Relaxed surfaces of La2Be2O5 (C2/c)

Miller indices refer to the conventional cell with roughly a = 7.5 Å, b = 7.3 Å, c = 7.4 Å, beta = 91.5°. A slab's termination, or an adsorbate's site, needn't be the most stable one. Unless it was free, the lattice is the bulk crystal's, which may come from another functional.

A (11-2) slab (16 Be, 16 La and 40 O atoms), relaxed in r2SCAN with the first 30 atoms held:
72
Lattice="5.2625 0 0 -0.4034 12.9952 0 0 0 27.4044" pbc="T T F"
O 3.581 12.861 11.504
Be 3.919 1.461 11.586
O 0.991 10.805 11.581
Be 4.056 7.429 11.768
La 3.374 10.469 11.839
La 3.94 4.278 12.052
O -0.058 2.135 12.331
O 2.574 2.135 12.331
O -0.259 8.633 12.331
La 0.804 12.988 12.611
La 1.369 6.796 12.824
Be 0.688 9.837 12.894
Be 1.228 2.809 13.077
O 3.752 6.46 13.081
O 1.163 4.405 13.159
O 2.045 9.328 13.569
O -0.324 10.791 13.835
O 2.569 12.255 14.101
O 3.855 4.182 14.511
O 1.265 2.127 14.589
Be 3.789 5.777 14.593
La 3.648 1.791 14.846
Be 3.926 11.746 14.776
La 3.81 8.594 15.059
O -0.187 6.452 15.339
O 2.444 6.452 15.339
O -0.389 12.949 15.339
La 1.077 4.309 15.619
La 1.24 11.113 15.832
Be 0.962 1.158 15.902
O -0.044 1.903 8.116
O 3.015 3.693 8.183
O 1.13 6.417 8.623
O 3.594 8.427 8.583
La 3.485 5.902 8.677
Be 4.27 3.015 8.814
Be 3.669 9.898 8.909
La 4.381 0.012 9.077
O -0.279 10.657 9.286
O 2.429 10.728 9.408
La 1.075 8.494 9.46
La 1.562 2.622 9.604
O 5.094 4.269 9.684
Be 0.816 5.534 9.956
Be 1.035 11.379 9.982
O 3.819 2.07 10.136
O 0.897 12.992 10.061
O 2.221 5.104 10.662
O -0.161 6.532 10.899
O 2.654 8.02 11.246
Be 1.08 7.1 16.067
O 3.644 10.716 16.21
O 1.021 8.7 16.281
O 2.32 0.614 16.628
O 0.001 2.079 16.894
O 2.891 3.589 17.159
La 3.568 5.919 17.748
O 1.024 6.503 17.678
Be 4.254 3.004 17.838
Be 3.693 10.12 17.795
O 3.603 8.486 17.944
La 4.177 0 18.018
O -0.027 4.261 18.28
O -0.174 10.741 18.395
La 1.123 8.723 18.52
O 2.346 10.861 18.483
Be 1.041 5.281 18.666
La 1.638 2.398 18.899
Be 1.032 11.642 18.855
O 3.89 2.008 19.067
O 1.215 0.088 19.184
O 2.271 5.118 19.468

A (001) slab (16 Be, 16 La and 40 O atoms), relaxed in r2SCAN:
72
Lattice="7.35 0 0 0 7.5334 0 0 0 30.4983" pbc="T T F"
O 1.592 7.5 7.942
La 3.105 5.855 8.337
La 7.08 1.588 8.368
O 5.106 0.511 8.909
O 1.392 4.43 8.989
Be 1.605 0.214 9.537
O 3.781 3.662 9.711
O 5.523 5.507 9.733
O 1.772 1.807 9.807
Be 5.261 3.999 9.77
Be 2.18 3.39 9.864
Be 5.809 7.088 9.949
O 0.06 7.519 10.049
O 6.31 2.929 10.105
O 2.625 6.772 10.305
La 3.913 1.519 10.978
La 0.319 5.309 11.002
O 1.925 3.632 11.55
O 5.431 7.353 11.557
La 0.297 1.814 11.978
La 3.955 5.553 12.03
O 2.473 0.591 12.75
O 6.125 4.285 12.678
Be 5.708 0.064 13.177
Be 2.056 3.837 13.194
O 5.411 1.701 13.349
O 1.754 5.489 13.349
O 7.306 7.428 13.486
Be 5.239 3.324 13.619
O 3.63 3.676 13.574
Be 1.569 7.121 13.618
O 1.112 2.844 14.012
O 4.82 6.564 14.029
La 3.391 1.564 14.842
La 7.075 5.319 14.808
O 5.563 3.512 15.247
O 1.888 7.285 15.251
La 7.066 1.7 15.656
La 3.4 5.478 15.69
O 4.787 0.42 16.486
O 1.145 4.233 16.469
Be 5.244 3.676 16.88
O 7.305 7.121 16.925
Be 1.564 7.473 16.879
O 3.631 3.369 17.012
O 1.736 1.563 17.149
O 5.429 5.309 17.149
Be 2.033 3.2 17.321
Be 5.731 6.96 17.304
O 6.148 2.673 17.748
O 2.45 6.512 17.821
La 3.972 1.449 18.52
La 0.28 5.245 18.469
O 1.756 3.444 18.941
O 5.6 7.165 18.948
La 0.238 1.745 19.52
La 3.994 5.489 19.496
O 6.3 4.025 20.193
O 2.635 0.334 20.393
O 3.735 3.278 20.449
Be 2.134 3.709 20.549
Be 5.855 7.408 20.635
O 5.447 1.457 20.692
Be 1.586 6.798 20.728
O 1.848 5.29 20.766
O 0.106 7.135 20.788
Be 5.28 3.05 20.961
O 5.067 6.367 21.509
O 1.431 2.753 21.589
La 3.405 1.676 22.13
La 6.78 4.942 22.161
O 5.267 3.297 22.556

A (101) slab (16 Be, 16 La and 40 O atoms), relaxed in r2SCAN with the first 28 atoms held:
72
Lattice="7.35 0 0 0 10.4381 0 0 0 26.3636" pbc="T T F"
Be 2.076 2.505 11.514
Be 1.599 7.724 11.514
La 7.09 4.761 11.621
La 3.935 9.981 11.621
O 3.675 2.5 11.841
O 0 7.719 11.841
La 0.26 0.239 12.062
La 3.415 5.458 12.062
Be 5.274 2.495 12.168
Be 5.751 7.715 12.168
O 1.151 2.409 12.815
O 2.524 7.628 12.815
O 5.512 1.177 13.182
O 5.517 3.787 13.182
O 5.512 6.396 13.182
O 5.508 9.006 13.182
O 1.151 5.165 13.549
O 2.524 10.384 13.549
Be 5.274 5.078 14.195
Be 5.751 10.297 14.195
La 3.415 2.115 14.302
La 0.26 7.335 14.302
O 3.675 5.073 14.522
O 0 10.293 14.522
La 7.09 2.812 14.743
La 3.935 8.031 14.743
Be 2.076 5.069 14.849
Be 1.599 10.288 14.849
O 5.723 3.3 8.127
O 5.302 8.519 8.127
O 2.656 4.88 8.356
O 1.019 10.099 8.356
La 7.17 1.647 8.912
Be 6.052 4.549 8.947
La 3.855 6.866 8.912
Be 4.973 9.768 8.947
O 3.682 0.091 9.183
La 3.689 2.997 9.249
O 7.343 5.31 9.183
La 7.336 8.216 9.249
Be 1.564 5.135 9.465
Be 2.111 10.354 9.465
O 4.917 4.974 10.006
O 6.107 10.193 10.006
O 1.726 1.36 10.345
O 1.949 6.58 10.345
O 1.852 3.978 10.686
O 1.823 9.197 10.686
O 6.247 2.492 10.905
O 4.778 7.711 10.905
O 6.223 4.982 15.468
O 4.802 10.201 15.468
O 1.894 3.667 15.699
O 1.781 8.886 15.699
O 1.823 1.086 15.959
O 1.852 6.305 15.959
O 5.002 2.419 16.296
O 6.023 7.638 16.296
Be 1.59 2.512 16.909
Be 2.085 7.731 16.909
La 3.887 4.369 17.004
La 7.138 9.588 17.004
O 0.047 2.796 17.269
O 3.628 8.015 17.269
La 3.662 0.393 17.43
Be 6.098 2.028 17.397
La 0.013 5.612 17.43
Be 4.927 7.247 17.397
O 2.768 2.557 17.958
O 0.907 7.777 17.958
O 5.822 0.715 18.142
O 5.203 5.934 18.142
